Relaxed structures from a DFT study of these cases:
- bis(tert-butylimido)bis(dimethylamido)molybdenum adsorbed on a full inhibitor layer of (dimethylamino)trimethylsilane (bound by SiMe3(NMe2) → SiC5H14N* + ½ H2; 2.0 per nm²) on bare Mo(110)
- the reaction [C5H14NSi]* + Mo(NtBu)2(NMe2)2 → NMe2* + [C5H14NSi]Mo(NtBu)2(NMe2)* (Mo(NtBu)2(NMe2)2 = bis(tert-butylimido)bis(dimethylamido)molybdenum) at a full inhibitor layer of (dimethylamino)trimethylsilane (bound by SiMe3(NMe2) → SiC5H14N* + ½ H2; 2.0 per nm²) on bare Mo(110)
- the reaction Mo(NtBu)2(NMe2)2 → Mo(NtBu)2(NMe2)* + NMe2* (Mo(NtBu)2(NMe2)2 = bis(tert-butylimido)bis(dimethylamido)molybdenum) at a full inhibitor layer of (dimethylamino)trimethylsilane (bound by SiMe3(NMe2) → SiC5H14N* + ½ H2; 2.0 per nm²) on bare Mo(110)
- the reaction Mo(NtBu)2(NMe2)2 → Mo(NtBu)(NMe2)2* + NtBu* (Mo(NtBu)2(NMe2)2 = bis(tert-butylimido)bis(dimethylamido)molybdenum) at a full inhibitor layer of (dimethylamino)trimethylsilane (bound by SiMe3(NMe2) → SiC5H14N* + ½ H2; 2.0 per nm²) on bare Mo(110)
- bis(tert-butylimido)bis(dimethylamido)molybdenum adsorbed on a full inhibitor layer of (dimethylamino)trimethylsilane (bound by SiMe3(NMe2) → SiC5H14N* + ½ H2; 2.0 per nm²), less one molecule per cell, on bare Mo(110)
- the reaction Mo(NtBu)2(NMe2)2 → Mo(NtBu)(NMe2)2* + NtBu* (Mo(NtBu)2(NMe2)2 = bis(tert-butylimido)bis(dimethylamido)molybdenum) at a full inhibitor layer of (dimethylamino)trimethylsilane (bound by SiMe3(NMe2) → SiC5H14N* + ½ H2; 2.0 per nm²), less one molecule per cell, on bare Mo(110)

They can include metastable forms and reference structures, such as a clean host or a free molecule. Learned potentials proposed many of the starting structures, and made any amorphous part.

A slab (C22H58Mo89N6Si2), relaxed in r2SCAN+rVV10 with the first 44 atoms held:
177
Lattice="12.9631 0 0 -6.1003 11.8623 0 0 0 27.5" pbc="T T F"
Mo 6.482 0 6
Mo 9.15 0.539 6
Mo 11.819 1.078 6
Mo 1.525 1.618 6
Mo 4.194 2.157 6
Mo 6.863 2.696 6
Mo 9.532 3.235 6
Mo -0.762 3.774 6
Mo 1.906 4.314 6
Mo 4.575 4.853 6
Mo 7.244 5.392 6
Mo -3.05 5.931 6
Mo -0.381 6.47 6
Mo 2.288 7.01 6
Mo 4.957 7.549 6
Mo 7.625 8.088 6
Mo -2.669 8.627 6
Mo 0 9.166 6
Mo 2.669 9.706 6
Mo 5.338 10.245 6
Mo -4.957 10.784 6
Mo -2.288 11.323 6
Mo 0 0 8.223
Mo 2.669 0.539 8.223
Mo 5.338 1.078 8.223
Mo 8.007 1.618 8.223
Mo 10.676 2.157 8.223
Mo 0.381 2.696 8.223
Mo 3.05 3.235 8.223
Mo 5.719 3.774 8.223
Mo 8.388 4.314 8.223
Mo -1.906 4.853 8.223
Mo 0.763 5.392 8.223
Mo 3.431 5.931 8.223
Mo 6.1 6.47 8.223
Mo 8.769 7.01 8.223
Mo -1.525 7.549 8.223
Mo 1.144 8.088 8.223
Mo 3.813 8.627 8.223
Mo 6.482 9.166 8.223
Mo -3.813 9.706 8.223
Mo -1.144 10.245 8.223
Mo 1.525 10.784 8.223
Mo 4.194 11.323 8.223
Mo 6.481 0.017 10.446
Mo 6.848 2.697 10.435
Mo 9.537 3.235 10.446
Mo -0.765 3.755 10.426
Mo 4.971 7.543 10.444
Mo 7.619 8.1 10.429
Mo -2.277 11.319 10.449
Mo 9.144 0.522 10.481
Mo 11.804 1.055 10.478
Mo 1.526 1.621 10.477
Mo 4.178 2.137 10.456
Mo 1.895 4.316 10.462
Mo 4.564 4.827 10.451
Mo 7.256 5.403 10.465
Mo -3.043 5.944 10.452
Mo -0.36 6.486 10.485
Mo 2.312 7.032 10.453
Mo -2.679 8.617 10.479
Mo 0.014 9.187 10.486
Mo 2.669 9.714 10.483
Mo 5.33 10.215 10.45
Mo -4.946 10.801 10.473
Mo 8.355 4.301 12.529
Mo 0.786 5.42 12.547
Mo 6.154 6.429 12.521
Mo 12.917 0.002 12.575
Mo 5.306 1.083 12.562
Mo 7.977 1.652 12.571
Mo 10.68 2.213 12.603
Mo 0.35 2.689 12.612
Mo 5.674 3.758 12.575
Mo -1.953 4.868 12.594
Mo 3.432 5.902 12.559
Mo -1.516 7.591 12.618
Mo 6.552 9.161 12.577
Mo -3.794 9.706 12.556
Mo -1.134 10.259 12.594
Mo 2.975 3.254 12.664
Mo 8.84 6.97 12.704
Mo 3.884 8.538 12.692
Mo 1.529 10.814 12.714
Mo 4.157 11.311 12.738
Mo 2.681 0.553 12.754
Mo 1.16 8.171 12.802
H 8.214 2.413 14.401
C -2.649 6.369 14.424
C 1.588 3.298 14.529
H -2.124 5.347 14.548
N 2.823 11.386 14.474
H 10.106 2.13 14.594
H -1.785 7.085 14.619
H 0.557 2.848 14.678
N 4.511 8.444 14.817
H 6.597 8.851 14.815
H 1.475 4.31 14.95
C 9.076 1.981 14.994
N 0.959 8.295 14.975
H 3.832 6.45 15.059
H 5.588 6.662 15.116
Mo 2.731 9.454 15.056
H 5.528 10.283 15.059
H 0.35 0.511 15.154
N 2.475 0.558 15.183
H -0.087 10.107 15.207
H -4.953 10.785 15.161
H 4.993 2.543 15.318
H 7.2 5.314 15.291
H 1.909 6.446 15.287
C 5.653 9.226 15.289
H 0.149 6.392 15.391
C 4.627 7.115 15.408
H 4.523 0.155 15.544
C 8.902 0.578 15.545
H -1.078 8.67 15.459
H -2.617 10.595 15.469
H 6.758 0.743 15.578
C 1.035 6.991 15.64
C -0.082 9.096 15.629
C -4.91 11.798 15.57
Si 2.533 2.281 15.755
H 9.069 2.714 15.807
C -2.555 11.627 15.825
H 11.025 0.548 15.931
H -3.955 8.754 15.973
C 4.289 2.809 16.113
H 7.043 3.813 16.195
H 4.308 3.901 16.198
Si 9.674 6.371 16.216
C 7.566 0.539 16.288
C 7.369 4.858 16.272
H 7.624 7.733 16.325
H 5.808 9.106 16.368
C 10.096 0.409 16.493
H 4.583 7.167 16.506
N 8.772 4.934 16.627
C 8.671 7.905 16.574
H 1.09 7.102 16.724
H 0.108 9.163 16.71
H 1.307 11.424 16.739
H -5.027 11.748 16.661
N 2.802 9.383 16.862
H 3.997 11.284 16.942
H -2.656 11.633 16.922
H 6.714 5.351 17.012
H 7.536 1.294 17.079
H 4.641 2.392 17.062
H -1.145 5.536 17.245
H 10.057 1.165 17.282
H 0.58 2.199 17.34
H -1.256 7.293 17.291
C 1.656 2.372 17.421
C -1.83 6.373 17.4
H 8.729 8.173 17.633
H 8.579 3.238 17.84
H 1.796 3.381 17.822
C 9.025 4.24 17.879
H 10.092 4.119 18.06
H 2.061 1.674 18.159
H 2.813 7.008 18.189
H 4.966 8.379 18.282
C 2.937 9.182 18.288
H -2.186 6.333 18.432
H 4.9 10.146 18.387
H 1.28 7.799 18.605
C 2.362 7.832 18.744
C 4.419 9.222 18.708
H 8.581 4.748 18.751
H 1.13 10.296 18.764
H 2.602 11.277 18.802
C 2.187 10.297 19.037
H 2.567 7.685 19.807
H 4.496 9.157 19.797
H 2.263 10.139 20.116

A slab (C22H58Mo89N6Si2), relaxed in r2SCAN+rVV10 with the first 44 atoms held:
177
Lattice="12.9631 0 0 -6.1003 11.8623 0 0 0 27.5" pbc="T T F"
Mo 6.482 0 6
Mo 9.15 0.539 6
Mo 11.819 1.078 6
Mo 1.525 1.618 6
Mo 4.194 2.157 6
Mo 6.863 2.696 6
Mo 9.532 3.235 6
Mo -0.762 3.774 6
Mo 1.906 4.314 6
Mo 4.575 4.853 6
Mo 7.244 5.392 6
Mo -3.05 5.931 6
Mo -0.381 6.47 6
Mo 2.288 7.01 6
Mo 4.957 7.549 6
Mo 7.625 8.088 6
Mo -2.669 8.627 6
Mo 0 9.166 6
Mo 2.669 9.706 6
Mo 5.338 10.245 6
Mo -4.957 10.784 6
Mo -2.288 11.323 6
Mo 0 0 8.223
Mo 2.669 0.539 8.223
Mo 5.338 1.078 8.223
Mo 8.007 1.618 8.223
Mo 10.676 2.157 8.223
Mo 0.381 2.696 8.223
Mo 3.05 3.235 8.223
Mo 5.719 3.774 8.223
Mo 8.388 4.314 8.223
Mo -1.906 4.853 8.223
Mo 0.763 5.392 8.223
Mo 3.431 5.931 8.223
Mo 6.1 6.47 8.223
Mo 8.769 7.01 8.223
Mo -1.525 7.549 8.223
Mo 1.144 8.088 8.223
Mo 3.813 8.627 8.223
Mo 6.482 9.166 8.223
Mo -3.813 9.706 8.223
Mo -1.144 10.245 8.223
Mo 1.525 10.784 8.223
Mo 4.194 11.323 8.223
Mo 6.468 0.003 10.448
Mo 11.813 1.081 10.441
Mo -0.75 3.757 10.422
Mo 4.574 4.844 10.449
Mo 4.96 7.532 10.424
Mo 7.604 8.113 10.419
Mo 9.129 0.517 10.461
Mo 1.534 1.621 10.467
Mo 4.191 2.134 10.452
Mo 6.878 2.712 10.467
Mo 9.539 3.236 10.453
Mo 1.905 4.329 10.458
Mo 7.267 5.394 10.474
Mo 9.9 5.929 10.46
Mo -0.366 6.496 10.49
Mo 2.303 7.013 10.481
Mo -2.676 8.617 10.467
Mo 0.004 9.184 10.476
Mo 2.639 9.687 10.496
Mo 5.318 10.236 10.456
Mo -4.941 10.803 10.463
Mo -2.283 11.32 10.454
Mo 7.997 1.662 12.531
Mo 6.15 6.472 12.52
Mo 0.005 0.027 12.561
Mo 5.299 1.095 12.574
Mo 10.679 2.192 12.569
Mo 0.377 2.671 12.62
Mo 3.051 3.313 12.565
Mo 5.687 3.773 12.582
Mo -1.955 4.826 12.558
Mo 0.793 5.403 12.582
Mo 8.844 6.974 12.628
Mo -1.516 7.569 12.647
Mo 3.849 8.616 12.63
Mo 6.556 9.176 12.572
Mo -3.803 9.71 12.579
Mo -1.135 10.262 12.579
Mo 4.233 11.304 12.588
Mo 2.62 0.545 12.738
Mo 3.468 6.008 12.669
Mo 8.29 4.269 12.781
Mo 1.523 10.841 12.752
Mo 1.042 8.104 12.886
C -2.65 6.284 14.339
C 1.515 3.472 14.398
H 2.64 3.679 14.498
H -2.04 5.304 14.475
H 9.503 1.071 14.637
H 6.106 6.683 14.607
N 4.001 7.227 14.574
H -1.928 7.027 14.745
H 1.09 4.393 14.841
H 5.72 8.435 14.835
H 4.266 11.377 14.817
N 2.13 11.239 14.917
C 5.367 7.415 15.025
N 1.198 8.325 14.99
Mo 2.86 9.252 14.978
H 2.383 5.998 15.081
H -1.352 8.877 15.077
C 9.476 0.099 15.158
H 4.52 0.196 15.209
N 2.502 0.765 15.185
H 4.267 1.942 15.323
N 8.257 4.452 15.288
H -0.144 6.085 15.253
H 12.21 0.93 15.416
H 8.408 2.389 15.435
H 9.976 3.204 15.387
H 3.974 5.278 15.429
C 3.39 6.209 15.438
H 7.733 7.993 15.429
H -5.064 11.106 15.422
H 6.428 3.442 15.539
H -3.39 10.545 15.454
H 6.903 0.895 15.573
H 6.29 5.195 15.595
C 3.889 0.972 15.656
Si 1.427 2.144 15.694
H 0.205 11.106 15.693
C 8.962 3.255 15.787
Si 9.158 5.954 15.756
C -4.062 11.35 15.774
C 1.087 11.725 15.815
C 6.912 4.362 15.89
C -0.295 1.596 16.15
H 5.44 7.26 16.107
C -0.981 8.769 16.104
H 9.659 0.256 16.227
H -0.907 2.505 16.184
C 0.127 6.484 16.233
C 0.35 7.999 16.17
C 8.175 7.45 16.262
H 3.319 6.573 16.472
N 3.754 9.369 16.53
H -0.863 9.771 16.517
H 1.035 5.986 16.57
H -4.062 8.124 16.73
H -1.744 8.263 16.7
H 3.962 0.904 16.75
H 5.835 10.972 16.761
H 8.988 3.22 16.884
H -0.658 6.248 16.947
H 6.477 9.336 16.866
H -4.056 11.394 16.875
H 1.422 11.68 16.862
H 6.972 4.326 16.989
H 7.423 7.219 17.02
H -0.316 1.134 17.14
H 3.097 3.344 17.151
C 2.132 2.853 17.293
H -2.202 4.739 17.333
C 9.987 5.504 17.393
C 5.908 10.094 17.4
C 0.991 8.392 17.504
H 1.197 9.461 17.542
H 1.431 3.608 17.664
H 1.925 7.859 17.664
C 4.503 9.588 17.742
H -2.543 6.394 17.854
H 5.086 7.494 18.003
H 2.245 2.103 18.081
H 9.217 5.142 18.084
H 3.772 11.61 18.13
H 0.298 8.14 18.313
H 6.461 10.365 18.306
C 4.613 8.296 18.572
C 3.795 10.636 18.622
H 2.771 10.33 18.837
H 3.629 7.953 18.895
H 5.219 8.48 19.462
H 4.329 10.751 19.569

A slab (C22H58Mo89N6Si2), relaxed in r2SCAN+rVV10 with the first 44 atoms held:
177
Lattice="12.9631 0 0 -6.1003 11.8623 0 0 0 27.5" pbc="T T F"
Mo 6.482 0 6
Mo 9.15 0.539 6
Mo 11.819 1.078 6
Mo 1.525 1.618 6
Mo 4.194 2.157 6
Mo 6.863 2.696 6
Mo 9.532 3.235 6
Mo -0.762 3.774 6
Mo 1.906 4.314 6
Mo 4.575 4.853 6
Mo 7.244 5.392 6
Mo -3.05 5.931 6
Mo -0.381 6.47 6
Mo 2.288 7.01 6
Mo 4.957 7.549 6
Mo 7.625 8.088 6
Mo -2.669 8.627 6
Mo 0 9.166 6
Mo 2.669 9.706 6
Mo 5.338 10.245 6
Mo -4.957 10.784 6
Mo -2.288 11.323 6
Mo 0 0 8.223
Mo 2.669 0.539 8.223
Mo 5.338 1.078 8.223
Mo 8.007 1.618 8.223
Mo 10.676 2.157 8.223
Mo 0.381 2.696 8.223
Mo 3.05 3.235 8.223
Mo 5.719 3.774 8.223
Mo 8.388 4.314 8.223
Mo -1.906 4.853 8.223
Mo 0.763 5.392 8.223
Mo 3.431 5.931 8.223
Mo 6.1 6.47 8.223
Mo 8.769 7.01 8.223
Mo -1.525 7.549 8.223
Mo 1.144 8.088 8.223
Mo 3.813 8.627 8.223
Mo 6.482 9.166 8.223
Mo -3.813 9.706 8.223
Mo -1.144 10.245 8.223
Mo 1.525 10.784 8.223
Mo 4.194 11.323 8.223
Mo 6.48 0.014 10.449
Mo 6.852 2.699 10.436
Mo -0.758 3.771 10.431
Mo 4.565 4.823 10.448
Mo 2.314 7.029 10.447
Mo 4.975 7.543 10.444
Mo 7.633 8.11 10.436
Mo 9.137 0.522 10.486
Mo 11.797 1.061 10.482
Mo 1.525 1.621 10.478
Mo 4.177 2.134 10.46
Mo 9.541 3.24 10.45
Mo 1.896 4.307 10.46
Mo 7.255 5.41 10.468
Mo -3.044 5.943 10.464
Mo -0.357 6.48 10.469
Mo -2.671 8.621 10.468
Mo 0.019 9.196 10.467
Mo 2.671 9.717 10.479
Mo 5.328 10.22 10.453
Mo -4.952 10.801 10.465
Mo -2.281 11.322 10.451
Mo 3.425 5.881 12.546
Mo 6.126 6.432 12.522
Mo 5.313 1.085 12.565
Mo 7.974 1.664 12.576
Mo 10.698 2.191 12.57
Mo 0.357 2.685 12.619
Mo 5.672 3.76 12.575
Mo 8.335 4.306 12.552
Mo -1.917 4.906 12.62
Mo 0.752 5.427 12.557
Mo -1.498 7.599 12.559
Mo 6.55 9.163 12.58
Mo -3.796 9.674 12.555
Mo -1.125 10.255 12.588
Mo 6.82 11.854 12.57
Mo 2.676 0.522 12.747
Mo 2.971 3.245 12.677
Mo 8.834 6.954 12.718
Mo 3.887 8.537 12.687
Mo 1.525 10.802 12.728
Mo 1.186 8.161 12.76
Mo 4.135 11.311 12.765
C 9.361 5.376 14.396
H 7.913 2.204 14.544
H 8.668 4.484 14.547
H 10.388 4.859 14.527
N 2.766 11.312 14.512
H 9.789 2.13 14.635
C 1.616 3.201 14.562
H 0.562 2.803 14.689
N 4.534 8.43 14.812
H 6.601 8.919 14.843
N 0.981 8.135 14.923
H 1.548 4.207 14.998
H 3.964 6.395 15.034
H 0.316 0.389 15.123
C 8.826 1.895 15.122
H 0.307 6.151 15.139
H 5.708 6.697 15.068
Mo 2.708 9.368 15.06
H 5.477 10.307 15.077
H -4.984 10.66 15.128
N 2.443 0.429 15.175
H 2.065 6.354 15.223
H -0.208 9.846 15.223
H -1.102 8.321 15.285
C 5.638 9.255 15.305
H 4.96 2.416 15.375
C 4.725 7.098 15.378
C 1.116 6.802 15.513
H -2.68 10.445 15.45
C -4.947 11.671 15.542
H -1.617 11.852 15.532
C 8.78 0.466 15.621
C -0.153 8.807 15.564
H 6.633 0.508 15.662
H 6.792 4.713 15.651
Si 2.501 2.136 15.785
H -3.968 8.372 15.812
C -2.599 11.475 15.811
H 10.903 0.566 15.992
H 8.774 2.6 15.961
C 4.251 2.637 16.176
Si 9.29 5.931 16.214
H 4.263 3.723 16.319
C 7.45 0.315 16.364
H -1.313 6.554 16.416
H 7.502 7.626 16.373
H 5.781 9.136 16.385
H 4.701 7.131 16.477
C 8.584 7.635 16.508
C 9.99 0.345 16.556
H 1.052 6.838 16.603
H -5.078 11.615 16.631
C 6.965 4.533 16.718
H -0.045 8.794 16.659
H 1.239 11.174 16.771
H 6.664 3.5 16.923
H -1.518 4.867 16.87
C -1.961 5.864 16.949
N 2.765 9.247 16.859
H -2.7 11.475 16.908
H 3.961 11.208 16.975
H 4.596 2.173 17.106
N 8.357 4.727 17.065
H 7.384 1.034 17.185
H 0.518 2.041 17.331
H 6.286 5.189 17.29
H 9.907 1.071 17.37
C 1.593 2.207 17.434
H 8.791 7.956 17.534
H 1.729 3.211 17.849
H -1.963 6.165 17.999
H 2.841 6.824 18.076
H 1.98 1.499 18.172
H 4.945 8.267 18.272
C 2.885 8.992 18.277
H 4.806 10.025 18.446
C 8.607 4.39 18.451
H 1.274 7.542 18.496
H 8.269 3.365 18.652
H 9.67 4.439 18.681
C 2.351 7.604 18.661
C 4.358 9.07 18.722
H 1.033 10.023 18.767
H 2.47 11.052 18.861
C 2.086 10.05 19.057
H 8.071 5.048 19.156
H 2.541 7.414 19.72
H 4.422 8.965 19.808
H 2.154 9.855 20.13

A slab (C10H28Mo88N2Si2), relaxed in r2SCAN+rVV10 with the first 44 atoms held:
130
Lattice="12.9631 0 0 -6.1003 11.8623 0 0 0 25" pbc="T T F"
Mo 6.482 0 6
Mo 9.15 0.539 6
Mo 11.819 1.078 6
Mo 1.525 1.618 6
Mo 4.194 2.157 6
Mo 6.863 2.696 6
Mo 9.532 3.235 6
Mo -0.762 3.774 6
Mo 1.906 4.314 6
Mo 4.575 4.853 6
Mo 7.244 5.392 6
Mo -3.05 5.931 6
Mo -0.381 6.47 6
Mo 2.288 7.01 6
Mo 4.957 7.549 6
Mo 7.625 8.088 6
Mo -2.669 8.627 6
Mo 0 9.166 6
Mo 2.669 9.706 6
Mo 5.338 10.245 6
Mo -4.957 10.784 6
Mo -2.288 11.323 6
Mo 0 0 8.223
Mo 2.669 0.539 8.223
Mo 5.338 1.078 8.223
Mo 8.007 1.618 8.223
Mo 10.676 2.157 8.223
Mo 0.381 2.696 8.223
Mo 3.05 3.235 8.223
Mo 5.719 3.774 8.223
Mo 8.388 4.314 8.223
Mo -1.906 4.853 8.223
Mo 0.763 5.392 8.223
Mo 3.431 5.931 8.223
Mo 6.1 6.47 8.223
Mo 8.769 7.01 8.223
Mo -1.525 7.549 8.223
Mo 1.144 8.088 8.223
Mo 3.813 8.627 8.223
Mo 6.482 9.166 8.223
Mo -3.813 9.706 8.223
Mo -1.144 10.245 8.223
Mo 1.525 10.784 8.223
Mo 4.194 11.323 8.223
Mo 4.192 2.137 10.45
Mo 6.858 2.696 10.447
Mo -0.745 3.774 10.447
Mo 7.62 8.107 10.437
Mo 6.481 0 10.457
Mo 9.141 0.538 10.455
Mo 11.811 1.075 10.459
Mo 1.534 1.622 10.469
Mo 9.534 3.235 10.468
Mo 1.907 4.316 10.467
Mo 4.576 4.844 10.458
Mo 7.255 5.405 10.472
Mo 9.91 5.933 10.468
Mo -0.378 6.48 10.469
Mo 2.291 7.015 10.465
Mo 4.963 7.547 10.454
Mo -2.676 8.627 10.474
Mo -0.002 9.172 10.456
Mo 2.672 9.707 10.459
Mo 5.336 10.244 10.454
Mo -4.942 10.802 10.475
Mo -2.287 11.321 10.455
Mo 5.328 1.092 12.56
Mo 8.005 1.621 12.607
Mo 10.657 2.141 12.589
Mo 0.312 2.67 12.58
Mo 3.002 3.273 12.613
Mo 5.697 3.784 12.601
Mo 8.335 4.266 12.621
Mo -1.917 4.888 12.611
Mo 0.796 5.408 12.64
Mo 3.467 5.988 12.592
Mo 6.1 6.469 12.591
Mo -1.457 7.592 12.595
Mo 1.175 8.088 12.619
Mo 3.826 8.635 12.608
Mo 6.509 9.146 12.584
Mo -3.801 9.68 12.58
Mo -1.135 10.248 12.593
Mo 1.528 10.787 12.595
Mo 4.19 11.313 12.602
Mo 6.85 11.856 12.59
Mo 2.668 0.569 12.749
Mo 8.813 6.978 12.666
C 9.386 5.47 14.308
C 1.515 3.543 14.364
H -2.528 5.06 14.547
H 0.528 3.019 14.595
H 8.731 4.573 14.594
H 1.347 4.559 14.799
H 0.457 0.591 15.248
N 2.576 0.82 15.15
H 5.028 2.913 15.283
H -4.719 10.942 15.307
H 4.675 0.591 15.439
H -2.362 10.962 15.539
C 1.363 0.119 15.645
Si 2.541 2.588 15.625
H -2.643 8.521 15.675
C 3.739 0.161 15.798
H 6.721 6.472 15.843
H -1.434 7.254 15.788
H 7.465 8.06 15.753
C 4.258 3.23 15.991
H 4.228 4.324 15.968
Si 9.211 6.352 16.004
C -2.386 7.6 16.205
C 7.521 7.093 16.258
H 10.888 3.679 16.537
H 8.404 3.322 16.622
H 1.313 0.133 16.741
H 3.689 0.258 16.892
H 4.562 2.919 16.996
H -1.42 5.216 17.141
H 0.555 2.489 17.162
N 9.442 5.102 17.194
C 1.617 2.727 17.254
C -2.212 4.479 17.286
H 7.404 4.603 17.337
H 7.328 7.243 17.324
H -2.232 7.836 17.262
C 8.383 4.124 17.381
H 1.694 3.763 17.595
H 2.042 2.096 18.04
H 10.889 4.029 18.275
H 8.483 3.647 18.362

A slab (C10H28Mo88N2Si2), relaxed in r2SCAN+rVV10 with the first 44 atoms held:
130
Lattice="12.9631 0 0 -6.1003 11.8623 0 0 0 25" pbc="T T F"
Mo 6.482 0 6
Mo 9.15 0.539 6
Mo 11.819 1.078 6
Mo 1.525 1.618 6
Mo 4.194 2.157 6
Mo 6.863 2.696 6
Mo 9.532 3.235 6
Mo -0.762 3.774 6
Mo 1.906 4.314 6
Mo 4.575 4.853 6
Mo 7.244 5.392 6
Mo -3.05 5.931 6
Mo -0.381 6.47 6
Mo 2.288 7.01 6
Mo 4.957 7.549 6
Mo 7.625 8.088 6
Mo -2.669 8.627 6
Mo 0 9.166 6
Mo 2.669 9.706 6
Mo 5.338 10.245 6
Mo -4.957 10.784 6
Mo -2.288 11.323 6
Mo 0 0 8.223
Mo 2.669 0.539 8.223
Mo 5.338 1.078 8.223
Mo 8.007 1.618 8.223
Mo 10.676 2.157 8.223
Mo 0.381 2.696 8.223
Mo 3.05 3.235 8.223
Mo 5.719 3.774 8.223
Mo 8.388 4.314 8.223
Mo -1.906 4.853 8.223
Mo 0.763 5.392 8.223
Mo 3.431 5.931 8.223
Mo 6.1 6.47 8.223
Mo 8.769 7.01 8.223
Mo -1.525 7.549 8.223
Mo 1.144 8.088 8.223
Mo 3.813 8.627 8.223
Mo 6.482 9.166 8.223
Mo -3.813 9.706 8.223
Mo -1.144 10.245 8.223
Mo 1.525 10.784 8.223
Mo 4.194 11.323 8.223
Mo 4.191 2.136 10.448
Mo 6.858 2.696 10.448
Mo -0.745 3.775 10.446
Mo 7.62 8.105 10.439
Mo 6.482 -0.001 10.457
Mo 9.142 0.538 10.457
Mo 11.812 1.074 10.458
Mo 1.535 1.622 10.469
Mo 9.533 3.236 10.468
Mo 1.906 4.315 10.464
Mo 4.577 4.844 10.455
Mo 7.255 5.406 10.474
Mo 9.909 5.933 10.469
Mo -0.38 6.481 10.466
Mo 2.29 7.015 10.465
Mo 4.964 7.547 10.456
Mo -2.678 8.627 10.473
Mo -0.002 9.173 10.456
Mo 2.675 9.705 10.462
Mo 5.338 10.244 10.456
Mo -4.942 10.801 10.476
Mo -2.287 11.322 10.453
Mo 5.328 1.087 12.56
Mo 8.006 1.622 12.608
Mo 10.658 2.142 12.587
Mo 0.31 2.674 12.576
Mo 2.999 3.279 12.61
Mo 5.694 3.774 12.59
Mo 8.343 4.267 12.619
Mo -1.918 4.889 12.611
Mo 0.792 5.409 12.642
Mo 3.458 5.985 12.581
Mo 6.096 6.468 12.607
Mo -1.458 7.591 12.593
Mo 1.172 8.088 12.618
Mo 3.82 8.638 12.603
Mo 6.514 9.144 12.595
Mo -3.793 9.68 12.577
Mo -1.134 10.249 12.594
Mo 1.53 10.788 12.597
Mo 4.19 11.317 12.602
Mo 6.851 11.857 12.588
Mo 2.667 0.575 12.747
Mo 8.814 6.968 12.671
C 9.393 5.458 14.329
C 1.501 3.564 14.357
H 0.514 3.041 14.589
H 8.756 4.55 14.61
H -2.518 5.056 14.565
H 1.328 4.583 14.787
N 2.537 0.853 15.149
H 5.945 6.486 15.081
H 0.409 0.708 15.218
H 6.936 8.83 15.249
H -4.826 11.024 15.242
H 5.012 2.908 15.261
H 4.621 0.564 15.474
H -2.562 8.513 15.501
C 1.293 0.189 15.611
Si 2.527 2.618 15.621
H -2.461 10.966 15.581
C 3.667 0.168 15.824
H 4.227 4.341 15.92
C 4.251 3.248 15.969
Si 9.198 6.385 15.991
H -1.465 7.234 15.995
H 6.695 5.207 16.06
C 6.458 6.272 16.05
N 7.635 7.081 16.224
C -2.445 7.679 16.198
C 7.346 8.49 16.225
H 8.246 9.07 16.426
H 1.23 0.176 16.707
H 5.713 6.475 16.832
H 3.603 0.283 16.916
H 4.559 2.959 16.979
H 6.595 8.731 16.988
H 10.406 4.551 17.15
H 0.556 2.536 17.183
H 8.669 4.274 17.218
H -2.43 8.068 17.22
C 1.621 2.764 17.26
C 9.44 5.046 17.281
H 1.712 3.799 17.604
H 2.053 2.127 18.037
H 9.408 5.471 18.287
